Relaxed point defects in C2N3 (Cmce)

Each is one defect in a periodic cell, named by the atoms that it adds and removes. Nearby atoms may have rearranged, and its site needn't be the most stable one. Unless it was free, the lattice is the bulk crystal's, which may come from another functional.

Cr in place of one C atom (C31CrN48, charge +2), loosely relaxed in r2SCAN+rVV10:
80
Lattice="6.446 8.6975 0 6.446 -8.6975 0 6.446 0 -9.5042" pbc="T T T"
Cr 12.891 -5.344 -9.421
N 11.695 0.666 -9.261
N 14.09 0.67 -9.262
N 10.989 4.778 -9.007
N 14.788 4.781 -9.029
N 10.717 -3.845 -8.848
N 15.059 -3.841 -8.839
C 12.892 1.103 -8.822
C 9.507 -3.334 -8.659
C 16.269 -3.332 -8.647
N 12.888 -5.337 -7.893
C 9.486 -2.109 -7.932
C 16.304 -2.103 -7.926
C 12.889 2.167 -7.873
N 9.519 -1.139 -7.301
N 16.267 -1.127 -7.304
N 6.446 -1.162 -7.236
N 12.894 -1.196 -7.078
N 12.888 2.99 -7.058
N 9.669 -5.837 -7.041
N 9.659 2.853 -7.036
C 6.444 -2.029 -6.467
C 12.892 -2.141 -6.407
C 9.729 -6.683 -6.253
C 9.605 2.004 -6.251
C 12.892 -3.35 -5.644
C 6.444 -3.128 -5.556
N 11.695 -3.905 -5.378
N 7.642 4.791 -5.378
C 9.754 -7.782 -5.346
C 9.576 0.905 -5.344
N 7.644 -3.571 -5.133
N 11.689 5.127 -5.134
N 10.767 0.374 -5.02
N 15.01 0.386 -5.019
N 4.513 0.484 -4.937
N 8.371 0.471 -4.932
N 11.695 -4.982 -4.64
N 7.641 3.714 -4.641
N 7.642 -4.661 -4.407
N 11.69 4.037 -4.407
N 10.752 -0.693 -4.27
N 15.028 -0.681 -4.269
N 4.532 -0.586 -4.196
N 8.355 -0.599 -4.191
C 6.445 3.268 -4.214
C 12.889 3.48 -4.159
C 9.545 -1.153 -3.897
C 9.789 7.556 -3.901
C 12.89 2.269 -3.399
C 6.443 2.219 -3.249
C 9.527 -2.294 -3.037
C 9.816 6.416 -3.041
N 12.893 1.346 -2.696
N 6.451 5.599 -2.53
N 6.442 1.413 -2.417
N 9.505 -3.177 -2.287
N 3.152 1.399 -2.34
N 9.747 1.383 -2.338
N 9.841 5.532 -2.292
C 6.451 6.496 -1.796
C 3.155 2.194 -1.498
C 9.747 2.184 -1.5
N 6.448 -3.577 -1.091
C 6.45 7.633 -0.958
C 6.448 -2.428 -0.944
C 6.448 -1.051 -0.569
C 9.677 3.244 -0.559
N 1.152 -0.527 -0.507
N 11.75 -0.529 -0.503
C 3.213 3.248 -0.549
N 5.246 -0.471 -0.405
N 7.648 -0.468 -0.405
N 8.441 3.715 -0.259
N 4.448 3.711 -0.237
C 6.45 -7.295 -0.003
N 4.366 -4.954 -0.043
N 8.524 -4.951 -0.032
N 1.157 0.637 -0.01
N 11.745 0.636 -0.008

Cr in place of one C atom (C31CrN48), loosely relaxed in r2SCAN+rVV10:
80
Lattice="6.446 8.6975 0 6.446 -8.6975 0 6.446 0 -9.5042" pbc="T T T"
N 12.485 -7.856 -9.448
N 14.512 -4.8 -9.449
N 8.265 0.123 -9.305
N 14.055 0.502 -9.162
C 7.321 1.081 -9.249
N 11.649 0.485 -9.127
Cr 12.924 -5.887 -9.026
N 15.169 4.785 -8.999
N 10.542 5.057 -8.99
N 11.128 -3.806 -8.895
C 12.853 1.036 -8.888
N 14.588 -3.642 -8.757
C 9.9 -3.375 -8.619
C 15.808 -3.146 -8.572
C 12.849 2.249 -8.137
C 9.798 -2.238 -7.761
C 15.917 -1.965 -7.775
N 12.879 -5.702 -7.516
N 12.828 3.198 -7.473
N 9.775 -5.88 -7.083
N 6.417 -1.06 -7.06
N 16.113 -1.039 -7.109
N 9.568 2.941 -7.07
N 9.644 -1.376 -7.004
N 12.878 -1.129 -6.826
C 6.396 -2.024 -6.418
C 9.565 2.097 -6.277
C 9.762 -6.661 -6.229
C 12.857 -2.119 -6.225
C 6.39 -3.228 -5.649
C 12.85 -3.349 -5.502
N 7.595 -3.751 -5.36
C 9.57 1.005 -5.359
C 9.73 -7.705 -5.259
N 11.657 -3.939 -5.311
N 11.636 4.969 -5.306
N 7.606 4.832 -5.192
N 10.771 0.518 -5.003
N 14.964 0.53 -4.911
N 8.376 0.59 -4.903
N 4.463 0.58 -4.763
N 7.599 -4.875 -4.689
N 11.655 -5.022 -4.574
N 11.639 3.843 -4.633
N 7.602 3.743 -4.462
C 12.844 3.319 -4.354
N 10.773 -0.59 -4.306
N 14.935 -0.56 -4.187
N 8.374 -0.52 -4.209
C 6.398 3.275 -4.091
C 9.567 -1.112 -4.024
N 4.44 -0.511 -4.039
C 9.683 7.609 -3.867
C 12.865 2.162 -3.516
C 9.539 -2.363 -3.34
C 9.677 6.366 -3.163
C 6.391 2.228 -3.121
N 9.474 -3.37 -2.77
N 12.916 1.299 -2.744
N 9.703 5.365 -2.58
N 6.401 -3.145 -2.281
N 6.398 1.437 -2.275
N 2.98 1.603 -2.266
N 6.165 5.583 -2.327
N 9.879 1.242 -2.159
C 6.396 -2.23 -1.57
C 6.302 6.445 -1.566
C 2.829 2.446 -1.485
C 10.009 2.124 -1.417
C 6.399 -1.083 -0.718
C 6.581 7.577 -0.742
C 9.243 -5.194 -0.536
C 10.028 3.241 -0.54
N 1.433 -0.989 -0.384
N 12.018 -0.299 -0.404
N 5.199 -0.621 -0.324
N 7.603 -0.609 -0.35
N 8.817 3.743 -0.29
N 3.994 4.027 -0.305
N 4.76 -4.98 -0.051

Cr in place of one C atom (C31CrN48, charge -2, atomic moments summing to 1.2 μB), loosely relaxed in r2SCAN+rVV10:
80
Lattice="6.446 8.6975 0 6.446 -8.6975 0 6.446 0 -9.5042" pbc="T T T"
C 12.894 -7.242 -9.277
N 7.62 0.787 -9.274
N 18.176 0.768 -9.303
N 11.1 -3.859 -9.203
N 11.674 0.432 -9.225
N 14.086 0.483 -9.244
N 15.153 4.846 -9.097
Cr 12.811 -5.25 -8.996
N 14.741 -3.622 -9.006
C 12.87 0.963 -8.935
N 10.691 4.864 -8.908
C 9.914 -3.373 -8.808
C 15.966 -3.223 -8.677
C 12.864 2.124 -8.103
C 9.882 -2.23 -7.955
C 16.062 -2.02 -7.909
N 12.824 -5.423 -7.468
N 12.879 3.008 -7.357
N 9.788 -1.366 -7.189
N 16.149 -1.116 -7.192
N 9.805 -5.69 -7.002
N 6.458 -1.071 -6.958
N 12.938 -1.213 -6.939
N 9.487 3.006 -6.928
C 6.461 -2.055 -6.346
C 9.757 -6.548 -6.227
C 12.927 -2.112 -6.209
C 9.547 2.1 -6.211
C 6.453 -3.276 -5.6
C 12.912 -3.28 -5.383
C 9.599 0.943 -5.375
C 9.727 -7.664 -5.336
N 7.654 -3.803 -5.315
N 11.689 4.918 -5.309
N 11.701 -3.767 -5.074
N 10.814 0.475 -5.052
N 7.664 4.907 -5.065
N 8.407 0.431 -5.034
N 14.964 0.557 -5.008
N 4.478 0.576 -4.943
N 7.646 -4.929 -4.62
N 11.681 3.793 -4.61
N 11.687 -4.879 -4.349
N 8.434 -0.689 -4.332
N 10.844 -0.642 -4.34
N 14.954 -0.559 -4.293
C 12.882 3.301 -4.281
N 7.649 3.797 -4.337
N 4.465 -0.539 -4.231
C 9.652 -1.171 -4.032
C 6.438 3.324 -4.008
C 9.705 7.625 -3.98
C 12.868 2.165 -3.411
C 9.663 -2.35 -3.224
C 6.427 2.169 -3.165
C 9.716 6.415 -3.219
N 12.85 1.316 -2.622
N 9.78 5.461 -2.565
N 9.603 -3.271 -2.524
N 6.477 -3.183 -2.362
N 6.427 1.26 -2.45
N 9.651 1.142 -2.254
N 3.088 1.398 -2.218
N 6.477 5.678 -2.178
C 6.473 -2.28 -1.637
C 9.745 1.997 -1.479
C 2.971 2.207 -1.395
C 6.48 6.575 -1.444
C 6.46 -1.125 -0.795
C 9.805 3.144 -0.634
C 6.473 7.753 -0.643
N 7.658 -0.624 -0.456
C 2.968 3.293 -0.471
N 5.247 -0.673 -0.445
N 8.656 3.725 -0.365
N 4.587 -5.093 -0.308
N 11.727 -0.46 -0.262
N 1.204 -0.442 -0.244
N 4.16 3.766 -0.187
N 8.222 -4.868 -0.07

Cr in place of one C atom (C31CrN48, charge -1, atomic moments summing to 2.3 μB), loosely relaxed in r2SCAN+rVV10:
80
Lattice="6.446 8.6975 0 6.446 -8.6975 0 6.446 0 -9.5042" pbc="T T T"
N 14.533 -4.787 -9.434
N 8.288 0.113 -9.441
C 7.341 1.059 -9.355
N 11.66 0.492 -9.152
N 14.067 0.499 -9.176
Cr 12.918 -5.952 -8.976
N 11.09 -3.761 -8.866
C 12.865 1.022 -8.881
N 15.12 4.783 -8.921
N 10.563 5.082 -8.938
N 14.593 -3.59 -8.777
C 9.863 -3.342 -8.612
C 15.808 -3.108 -8.578
C 12.858 2.22 -8.107
C 9.762 -2.174 -7.792
C 15.911 -1.912 -7.8
N 12.924 -5.881 -7.444
N 12.822 3.154 -7.423
N 6.409 -1.003 -7.088
N 16.097 -0.995 -7.119
N 9.761 -5.876 -7.03
N 9.633 -1.299 -7.045
N 9.585 2.959 -7.034
N 12.87 -1.131 -6.825
C 6.391 -1.977 -6.46
C 9.57 2.102 -6.255
C 9.754 -6.668 -6.186
C 12.851 -2.13 -6.24
C 6.387 -3.18 -5.69
C 12.848 -3.366 -5.526
N 7.592 -3.699 -5.398
N 11.656 -3.955 -5.326
C 9.57 1.005 -5.347
N 11.633 5.029 -5.333
C 9.728 -7.717 -5.224
N 7.605 4.822 -5.213
N 10.771 0.512 -4.999
N 14.963 0.513 -4.883
N 8.376 0.593 -4.888
N 7.595 -4.821 -4.719
N 4.462 0.57 -4.73
N 11.639 3.905 -4.652
N 11.658 -5.034 -4.581
N 7.606 3.734 -4.479
C 12.842 3.374 -4.38
N 10.772 -0.598 -4.305
N 14.939 -0.577 -4.157
N 8.375 -0.521 -4.2
C 6.403 3.266 -4.104
C 9.566 -1.117 -4.018
N 4.441 -0.527 -4.014
C 9.686 7.59 -3.838
C 12.863 2.21 -3.555
C 9.536 -2.375 -3.348
C 9.682 6.339 -3.153
C 6.401 2.223 -3.131
N 9.471 -3.391 -2.794
N 12.916 1.325 -2.81
N 9.707 5.324 -2.593
N 6.419 1.426 -2.292
N 6.141 5.487 -2.297
N 6.404 -3.182 -2.247
N 9.887 1.299 -2.167
N 3.005 1.624 -2.235
C 6.278 6.365 -1.555
C 6.405 -2.266 -1.538
C 9.985 2.151 -1.386
C 2.875 2.45 -1.432
C 6.577 7.528 -0.781
C 6.409 -1.103 -0.707
C 9.285 -5.198 -0.468
N 1.428 -1.033 -0.469
N 12.018 -0.309 -0.497
C 9.988 3.243 -0.471
N 7.615 -0.618 -0.363
N 5.207 -0.618 -0.35
N 8.78 3.714 -0.218
N 4.029 4.017 -0.249
N 6.055 -7.863 -0.056
N 4.732 -4.966 0

Cr in place of one C atom (C31CrN48, charge +1, atomic moments summing to 0.9 μB), loosely relaxed in r2SCAN+rVV10:
80
Lattice="6.446 8.6975 0 6.446 -8.6975 0 6.446 0 -9.5042" pbc="T T T"
Cr 12.892 -5.351 -9.392
N 11.696 0.671 -9.261
N 14.088 0.674 -9.261
N 10.999 4.762 -8.988
N 14.782 4.762 -9.009
N 10.713 -3.838 -8.853
N 15.068 -3.835 -8.843
C 12.891 1.103 -8.815
C 9.499 -3.328 -8.678
C 16.282 -3.325 -8.666
C 9.465 -2.091 -7.973
C 16.315 -2.085 -7.965
N 12.89 -5.395 -7.859
C 12.89 2.161 -7.859
N 9.509 -1.124 -7.337
N 16.269 -1.115 -7.335
N 6.446 -1.173 -7.206
N 12.893 -1.191 -7.091
N 9.666 -5.83 -7.018
N 9.663 2.862 -7.011
N 12.89 2.983 -7.044
C 12.891 -2.129 -6.411
C 6.445 -2.046 -6.443
C 9.744 -6.684 -6.241
C 9.589 2.004 -6.237
C 12.891 -3.334 -5.642
C 6.445 -3.143 -5.532
N 11.69 -3.886 -5.389
N 7.646 4.812 -5.388
C 9.772 -7.791 -5.341
C 9.563 0.895 -5.34
N 7.644 -3.581 -5.1
N 11.692 5.116 -5.102
N 10.764 0.369 -5.043
N 15.018 0.382 -5.039
N 4.532 0.482 -4.927
N 8.357 0.47 -4.925
N 11.691 -4.965 -4.645
N 7.644 3.733 -4.644
N 7.643 -4.683 -4.39
N 11.692 4.015 -4.391
N 10.758 -0.701 -4.287
N 15.024 -0.688 -4.282
N 4.537 -0.592 -4.176
N 8.354 -0.603 -4.174
C 6.445 3.304 -4.214
C 12.89 3.445 -4.172
C 9.553 -1.147 -3.893
C 9.785 7.562 -3.893
C 12.89 2.21 -3.457
C 6.445 2.262 -3.24
C 9.537 -2.285 -3.026
C 9.803 6.422 -3.029
N 12.89 1.26 -2.792
N 6.446 5.62 -2.514
N 3.178 1.423 -2.355
N 9.716 1.408 -2.354
N 6.445 1.467 -2.397
N 9.505 -3.172 -2.28
N 9.838 5.534 -2.286
C 6.448 6.521 -1.784
C 3.162 2.188 -1.484
C 9.732 2.178 -1.488
N 6.448 -3.564 -1.103
C 6.448 -2.415 -0.962
C 6.449 7.677 -0.951
C 6.447 -1.041 -0.574
N 1.187 -0.541 -0.537
N 11.711 -0.541 -0.534
C 3.214 3.233 -0.525
C 9.679 3.228 -0.535
N 5.246 -0.46 -0.415
N 7.647 -0.458 -0.415
N 4.45 3.688 -0.208
N 8.441 3.687 -0.228
C 6.449 -7.358 -0.051
N 1.179 0.681 -0.051
N 11.719 0.681 -0.05
N 4.362 -4.968 -0.012
N 8.53 -4.964 -0.004

Cr in place of one C atom (C31CrN48, charge +1, atomic moments summing to 1 μB), relaxed in HSE06:
80
Lattice="6.446 8.6975 0 6.446 -8.6975 0 6.446 0 -9.5042" pbc="T T T"
Cr 12.892 -5.366 -9.398
N 11.699 0.631 -9.261
N 14.084 0.632 -9.261
N 10.982 4.775 -9.027
N 14.801 4.775 -9.04
N 10.71 -3.847 -8.852
C 12.892 1.083 -8.86
N 15.072 -3.846 -8.844
C 9.506 -3.337 -8.677
C 16.276 -3.335 -8.667
C 9.472 -2.099 -7.97
C 16.31 -2.096 -7.963
N 12.89 -5.415 -7.883
C 12.892 2.168 -7.932
N 9.514 -1.129 -7.353
N 16.267 -1.123 -7.35
N 12.892 -1.221 -7.084
N 6.445 -1.098 -7.148
N 12.892 2.997 -7.133
N 9.655 -5.82 -6.987
N 9.678 2.872 -6.982
C 12.892 -2.145 -6.396
C 6.445 -1.985 -6.412
C 9.72 -6.682 -6.228
C 9.615 2.008 -6.225
C 12.892 -3.334 -5.6
C 6.445 -3.123 -5.549
C 9.747 -7.799 -5.336
N 11.699 -3.858 -5.31
C 9.589 0.889 -5.335
N 7.639 4.84 -5.309
N 7.637 -3.594 -5.17
N 11.698 5.103 -5.172
N 10.777 0.356 -5.044
N 15.006 0.367 -5.041
N 4.498 0.473 -4.933
N 8.391 0.465 -4.931
N 11.699 -4.931 -4.575
N 7.638 3.768 -4.573
N 7.636 -4.692 -4.474
N 11.698 4.005 -4.476
N 10.766 -0.704 -4.292
N 15.015 -0.693 -4.289
N 4.507 -0.59 -4.185
N 8.384 -0.598 -4.182
C 6.445 3.313 -4.183
C 12.89 3.467 -4.213
C 9.57 -1.137 -3.892
C 9.767 7.57 -3.893
C 12.89 2.242 -3.477
C 6.446 2.241 -3.238
C 9.545 -2.276 -3.024
C 9.793 6.429 -3.027
N 12.889 1.287 -2.832
N 6.446 1.434 -2.417
N 6.446 5.553 -2.357
N 9.498 -3.161 -2.288
N 3.18 1.436 -2.349
N 9.713 1.424 -2.347
N 9.841 5.542 -2.294
C 6.447 6.473 -1.663
C 3.16 2.183 -1.473
C 9.733 2.175 -1.476
N 6.447 -3.576 -1.124
C 6.447 -2.434 -0.985
C 6.448 7.672 -0.886
C 6.446 -1.058 -0.59
N 1.187 -0.522 -0.539
N 11.71 -0.523 -0.536
C 3.21 3.235 -0.517
C 9.682 3.231 -0.524
N 5.253 -0.498 -0.398
N 7.639 -0.497 -0.398
N 4.438 3.704 -0.232
N 8.454 3.703 -0.244
N 1.175 0.701 -0.088
N 11.721 0.7 -0.085
C 6.448 -7.354 -0.049
N 4.357 -4.963 -0.014
N 8.534 -4.96 -0.007

Cr in place of one C atom (C31CrN48), loosely relaxed in HSE06:
80
Lattice="6.446 8.6975 0 6.446 -8.6975 0 6.446 0 -9.5042" pbc="T T T"
N 12.49 -7.87 -9.46
N 14.517 -4.811 -9.44
N 8.26 0.106 -9.321
N 11.661 0.505 -9.184
N 14.049 0.511 -9.202
C 7.319 1.059 -9.236
Cr 12.927 -5.909 -9.03
N 15.165 4.77 -9.032
N 10.533 5.05 -9.035
N 11.096 -3.834 -8.88
C 12.857 1.025 -8.897
N 14.608 -3.677 -8.75
C 9.876 -3.395 -8.621
C 15.82 -3.175 -8.575
C 12.851 2.226 -8.125
C 9.761 -2.255 -7.768
C 15.941 -1.987 -7.788
N 12.88 -5.709 -7.544
N 12.833 3.167 -7.463
N 9.751 -5.874 -7.053
N 16.117 -1.062 -7.129
N 9.631 -1.389 -7.022
N 6.396 -1.026 -7.038
N 9.606 2.965 -7.021
N 12.872 -1.156 -6.862
C 6.383 -1.989 -6.407
C 9.738 -6.658 -6.212
C 12.859 -2.13 -6.249
C 9.596 2.116 -6.244
C 6.385 -3.201 -5.65
C 12.858 -3.35 -5.504
N 7.58 -3.729 -5.377
C 9.717 -7.715 -5.253
N 11.672 -3.915 -5.272
C 9.584 1.006 -5.346
N 11.641 4.996 -5.312
N 7.604 4.856 -5.164
N 10.772 0.493 -5.024
N 14.962 0.499 -4.938
N 8.392 0.577 -4.929
N 4.447 0.558 -4.792
N 7.588 -4.84 -4.706
N 11.649 3.884 -4.639
N 11.671 -4.988 -4.54
C 12.844 3.366 -4.357
N 7.603 3.78 -4.434
N 10.765 -0.601 -4.325
N 14.941 -0.575 -4.208
N 8.383 -0.52 -4.234
N 4.428 -0.519 -4.066
C 6.411 3.288 -4.097
C 9.567 -1.092 -4.006
C 9.68 7.622 -3.854
C 12.865 2.207 -3.521
C 9.534 -2.33 -3.295
C 6.407 2.222 -3.148
C 9.676 6.392 -3.125
N 12.915 1.338 -2.768
N 9.463 -3.325 -2.722
N 9.704 5.403 -2.538
N 6.41 -3.156 -2.259
N 6.414 1.421 -2.322
N 2.968 1.6 -2.264
N 6.156 5.531 -2.241
N 9.889 1.237 -2.144
C 6.406 -2.237 -1.564
C 2.824 2.427 -1.476
C 6.29 6.401 -1.499
C 10.014 2.106 -1.4
C 6.406 -1.073 -0.734
C 6.582 7.555 -0.708
C 9.232 -5.207 -0.531
C 10.035 3.233 -0.531
N 1.428 -1.006 -0.363
N 5.214 -0.589 -0.38
N 7.6 -0.587 -0.393
N 12.036 -0.302 -0.424
N 8.824 3.729 -0.298
N 3.979 4.014 -0.32
N 4.751 -4.976 -0.044

Cr in place of one C atom (C31CrN48, charge -2), loosely relaxed in HSE06:
80
Lattice="6.446 8.6975 0 6.446 -8.6975 0 6.446 0 -9.5042" pbc="T T T"
N 7.63 -0.181 -9.495
N 18.167 -0.201 -9.496
N 11.248 -3.657 -9.286
N 11.695 0.48 -9.333
N 14.08 0.489 -9.333
N 14.558 -3.594 -9.207
C 12.883 -7.003 -8.957
N 7.608 1.039 -9.032
C 12.885 0.988 -9.015
N 18.169 1.019 -9.034
N 15.352 4.777 -8.894
Cr 12.866 -4.973 -8.79
N 10.453 4.796 -8.849
C 10.07 -3.338 -8.71
C 15.744 -3.292 -8.663
C 12.883 2.127 -8.154
C 9.974 -2.173 -7.887
C 15.859 -2.115 -7.858
N 12.883 2.983 -7.387
N 12.865 -4.682 -7.201
N 9.812 -1.291 -7.166
N 12.909 -1.335 -7.106
N 16.023 -1.224 -7.148
N 9.84 -5.88 -6.974
N 9.482 2.823 -6.965
N 6.454 -1.057 -6.835
C 12.899 -2.395 -6.658
C 6.454 -2.072 -6.292
C 9.73 -6.709 -6.185
C 9.6 1.979 -6.192
C 12.888 -3.747 -6.091
C 6.45 -3.322 -5.603
C 9.648 -7.808 -5.282
N 7.639 -3.863 -5.335
N 11.691 -3.858 -5.257
C 9.688 0.868 -5.305
N 7.652 4.819 -5.278
N 11.702 4.846 -5.331
N 8.525 0.333 -4.935
N 4.368 0.372 -4.896
N 10.903 0.456 -4.943
N 14.881 0.472 -4.92
N 7.634 -4.961 -4.642
N 11.699 3.748 -4.638
N 11.723 -4.85 -4.472
N 7.617 3.83 -4.49
C 6.444 3.198 -4.272
C 12.888 3.273 -4.268
N 8.587 -0.764 -4.247
N 4.312 -0.724 -4.206
N 10.967 -0.641 -4.25
N 14.824 -0.626 -4.227
C 9.807 -1.237 -3.975
C 9.542 7.483 -3.951
C 6.444 2.133 -3.345
C 12.882 2.181 -3.347
C 9.818 -2.462 -3.243
C 9.536 6.247 -3.237
N 9.703 -3.426 -2.626
N 6.463 -3.054 -2.558
N 6.445 1.27 -2.578
N 9.654 5.271 -2.639
N 12.876 1.38 -2.52
N 9.803 1.239 -2.198
N 3.047 1.323 -2.192
C 6.454 -2.189 -1.8
N 6.467 5.86 -1.79
C 9.947 2.083 -1.426
C 2.9 2.156 -1.41
C 6.465 6.787 -1.104
C 6.448 -1.059 -0.926
N 5.254 -0.589 -0.565
N 7.638 -0.58 -0.564
C 2.819 3.248 -0.499
C 10.042 3.193 -0.537
N 4.824 -4.959 -0.259
C 6.457 7.997 -0.34
N 8.046 -4.885 -0.191
N 8.899 3.694 -0.181
N 3.973 3.721 -0.139

Cr in place of one C atom (C31CrN48, charge -1, atomic moments summing to 2.3 μB), relaxed in HSE06:
80
Lattice="6.446 8.6975 0 6.446 -8.6975 0 6.446 0 -9.5042" pbc="T T T"
N 11.178 -4.958 -9.501
N 8.261 0.092 -9.497
N 14.537 -4.793 -9.44
C 7.305 1.017 -9.354
N 11.668 0.513 -9.2
N 14.054 0.507 -9.211
Cr 12.917 -5.968 -8.975
N 10.557 5.086 -8.961
C 12.864 1.021 -8.897
N 15.127 4.8 -8.928
N 11.08 -3.76 -8.849
N 14.604 -3.601 -8.78
C 9.858 -3.349 -8.603
C 15.811 -3.121 -8.593
C 12.861 2.201 -8.094
C 9.756 -2.177 -7.782
C 15.915 -1.914 -7.828
N 12.935 -5.937 -7.462
N 12.831 3.109 -7.389
N 16.09 -0.987 -7.169
N 9.628 -1.294 -7.055
N 6.4 -0.994 -7.082
N 9.757 -5.865 -6.983
N 9.609 2.987 -6.967
N 12.862 -1.147 -6.847
C 6.386 -1.965 -6.463
C 12.851 -2.139 -6.265
C 9.743 -6.668 -6.16
C 9.596 2.122 -6.207
C 6.387 -3.17 -5.694
C 12.854 -3.368 -5.535
N 7.583 -3.684 -5.402
N 11.671 -3.94 -5.302
C 9.587 1.008 -5.318
N 11.644 5.038 -5.339
C 9.719 -7.732 -5.214
N 7.603 4.841 -5.198
N 10.774 0.495 -4.993
N 14.965 0.483 -4.893
N 8.396 0.584 -4.895
N 4.448 0.539 -4.753
N 7.589 -4.786 -4.716
N 11.652 3.935 -4.652
N 11.677 -5.011 -4.567
N 7.608 3.767 -4.465
C 12.847 3.418 -4.369
N 10.766 -0.602 -4.302
N 14.944 -0.595 -4.171
N 8.386 -0.519 -4.21
C 6.417 3.277 -4.119
C 9.568 -1.099 -3.991
N 4.429 -0.545 -4.038
C 9.682 7.592 -3.829
C 12.87 2.256 -3.539
C 9.531 -2.35 -3.307
C 6.42 2.216 -3.162
C 9.677 6.345 -3.134
N 9.461 -3.362 -2.762
N 12.924 1.366 -2.81
N 9.7 5.332 -2.588
N 6.406 -3.159 -2.262
N 6.431 1.411 -2.342
N 6.131 5.433 -2.258
N 3.006 1.638 -2.241
N 9.883 1.3 -2.136
C 6.401 -2.253 -1.551
C 6.269 6.319 -1.536
C 9.975 2.145 -1.358
C 2.884 2.443 -1.424
C 6.569 7.498 -0.789
C 6.405 -1.082 -0.73
C 9.288 -5.21 -0.451
N 1.426 -1.037 -0.508
N 12.024 -0.357 -0.5
N 5.214 -0.582 -0.395
N 7.6 -0.592 -0.4
C 9.988 3.248 -0.447
N 8.793 3.714 -0.213
N 4.02 4.004 -0.246
N 6.025 -7.924 -0.034
